Relaxed structures from a DFT study of the aqueous equilibrium [SiO(OH)3]⁻ + C2H6O2 ⇌ [SiO(C2H5O2)(OH)2]⁻ + H2O; ligand, in any protonation state: ethylene glycol

They can include metastable forms and fragments. Learned potentials proposed many of the starting structures.

A dissolved species (2 C, 7 H, 5 O and 1 Si atoms, charge -1, singlet), relaxed in B3LYP-D4 in a continuum of water:
15
pbc="F F F"
Si 0.37 1.202 0.826
O 0.232 -0.235 -2.219
C -0.606 -1.123 -1.494
C -0.167 -1.359 -0.055
O -0.437 -0.255 0.81
H -1.654 -0.762 -1.489
H -0.594 -2.093 -2.019
H -0.725 -2.224 0.34
H 0.909 -1.614 -0.03
O 0.573 1.814 -0.611
O -0.503 2.11 1.912
O 1.834 0.983 1.588
H -1.398 2.361 1.64
H 1.811 0.589 2.473
H 0.355 0.604 -1.674

A dissolved species (2 C, 7 H, 5 O and 1 Si atoms, charge -1, singlet), relaxed in B3LYP-D4 in a continuum of water:
15
pbc="F F F"
Si 0.093 0.405 -0.818
O 1.014 -0.316 0.441
C 0.35 -0.475 1.69
C -1.145 -0.355 1.385
O -1.238 0.585 0.339
H 0.675 0.323 2.384
H 0.61 -1.449 2.135
H -1.716 -0.019 2.267
H -1.55 -1.339 1.072
O -0.833 -0.66 -1.769
O -0.061 2.056 -1.171
O 1.506 0.32 -1.872
H -0.347 -0.955 -2.551
H 0.593 2.343 -1.823
H 2.048 -0.464 -1.71

A dissolved species (2 C, 9 H, 6 O and 1 Si atoms, charge -1, singlet), relaxed in B3LYP-D4 in a continuum of water:
18
pbc="F F F"
Si -0.279 0.084 1.301
O 0.988 -0.209 0.118
C 1.15 0.441 -1.124
C 0.693 -0.414 -2.299
O -0.724 -0.556 -2.379
H 0.613 1.407 -1.15
H 2.223 0.665 -1.277
H 1.176 -1.409 -2.228
H 1.032 0.053 -3.239
O -1.455 -0.503 0.205
O -1.507 0.374 2.553
O 0.487 -1.03 2.328
O 0.06 1.745 1.295
H -1.075 -0.617 -1.457
H -2.36 -0.403 0.532
H -1.776 -0.434 3.01
H 1.262 -1.421 1.899
H -0.507 2.227 1.912

A dissolved species (2 C, 7 H, 5 O and 1 Si atoms, charge -1, singlet), relaxed in B3LYP-D4 in a continuum of water:
15
pbc="F F F"
Si 0.383 1.12 0.876
O 0.293 -0.392 -2.116
C -0.688 -1.161 -1.435
C -0.389 -1.386 0.041
O -0.597 -0.222 0.843
H -1.689 -0.694 -1.527
H -0.737 -2.146 -1.928
H -1.071 -2.166 0.419
H 0.645 -1.757 0.16
O 0.724 1.69 -0.556
O -0.411 2.176 1.887
O 1.698 0.624 1.77
H -1.117 2.697 1.479
H 2.498 1.162 1.684
H 0.457 0.454 -1.596

A dissolved species with 12 outer waters (2 C, 31 H, 17 O and 1 Si atoms, charge -1, singlet), relaxed in B3LYP-D4 in a continuum of water:
51
pbc="F F F"
Si -0.389 -0.958 0.096
O 0.942 -1.395 1.083
C 0.695 -1.477 2.487
C -0.815 -1.66 2.623
O -1.365 -0.889 1.575
H 1.024 -0.539 2.968
H 1.264 -2.315 2.915
H -1.187 -1.309 3.598
H -1.086 -2.728 2.511
O -1.383 -2.202 -0.514
O -0.854 0.62 -0.232
O 0.668 -0.993 -1.318
H -1.08 -2.537 -1.37
H -0.509 1.068 -1.031
H 1.2 -1.812 -1.433
O -4.019 -1.577 -1.018
H -3.067 -1.801 -0.866
H -4.01 -0.935 -1.743
O -3.975 -0.36 1.519
H -2.997 -0.544 1.599
H -4.181 -0.72 0.629
O -1.382 2.437 1.706
H -1.195 1.741 1.027
H -2.362 2.52 1.713
O 2.345 -3.206 -1.692
H 2.873 -2.911 -0.906
H 1.958 -4.055 -1.431
O 0.622 4.198 1.405
H -0.196 3.64 1.485
H 0.553 4.624 0.538
O 3.511 -2.062 0.488
H 2.609 -1.726 0.713
H 3.995 -1.294 0.109
O -0.241 -0.305 -3.749
H 0.055 -0.642 -2.858
H -1.154 -0.614 -3.848
O 4.836 0.121 -0.69
H 4.022 0.556 -1.036
H 5.319 -0.173 -1.476
O 2.415 2.01 1.333
H 1.815 2.787 1.339
H 2.381 1.678 0.409
O -4.173 2.334 1.709
H -4.16 1.345 1.591
H -4.553 2.681 0.888
O -0.002 2.117 -2.499
H -0.59 2.832 -2.782
H -0.165 1.367 -3.12
O 2.368 1.072 -1.322
H 1.834 1.727 -1.808
H 1.782 0.265 -1.312

A dissolved species with 12 outer waters (2 C, 31 H, 17 O and 1 Si atoms, charge -1, singlet), relaxed in B3LYP-D4 in a continuum of water:
51
pbc="F F F"
Si -0.243 0.525 1.318
O -0.644 -0.389 -1.932
C -1.38 -1.444 -1.304
C -0.82 -1.861 0.045
O -1.086 -0.899 1.075
H -2.437 -1.147 -1.183
H -1.345 -2.311 -1.981
H -1.309 -2.8 0.346
H 0.264 -2.051 -0.03
O -0.071 1.313 -0.051
O -1.113 1.306 2.481
O 1.225 0.171 1.973
H -1.999 1.649 2.183
H 1.243 -0.34 2.827
H -0.435 0.325 -1.247
O -2.167 2.773 -0.887
H -2.419 2.304 -1.711
H -1.36 2.275 -0.578
O 3.171 -0.579 0.121
H 2.509 -0.323 0.802
H 3.518 0.276 -0.232
O 3.38 0.63 -3.595
H 2.768 1.168 -4.12
H 2.816 -0.074 -3.186
O -2.633 -2.045 3.013
H -3.564 -1.859 2.819
H -2.127 -1.608 2.286
O 1.941 -1.27 -2.233
H 2.337 -1.068 -1.346
H 1.013 -0.934 -2.174
O 1.757 3.185 -0.34
H 1.408 3.8 -1.002
H 1.047 2.48 -0.235
O 3.987 1.776 -1.104
H 3.807 1.461 -2.019
H 3.202 2.33 -0.871
O -3.437 2.244 1.454
H -3.104 2.437 0.537
H -4.089 1.536 1.345
O 1.52 -3.999 -2.22
H 1.697 -3.027 -2.252
H 1.902 -4.345 -3.04
O -1.418 -0.26 4.772
H -1.94 -0.957 4.311
H -1.329 0.424 4.071
O -2.535 1.166 -3.196
H -2.178 1.583 -3.994
H -1.811 0.578 -2.868
O 1.142 -1.135 4.335
H 1.126 -2.097 4.219
H 0.214 -0.89 4.591
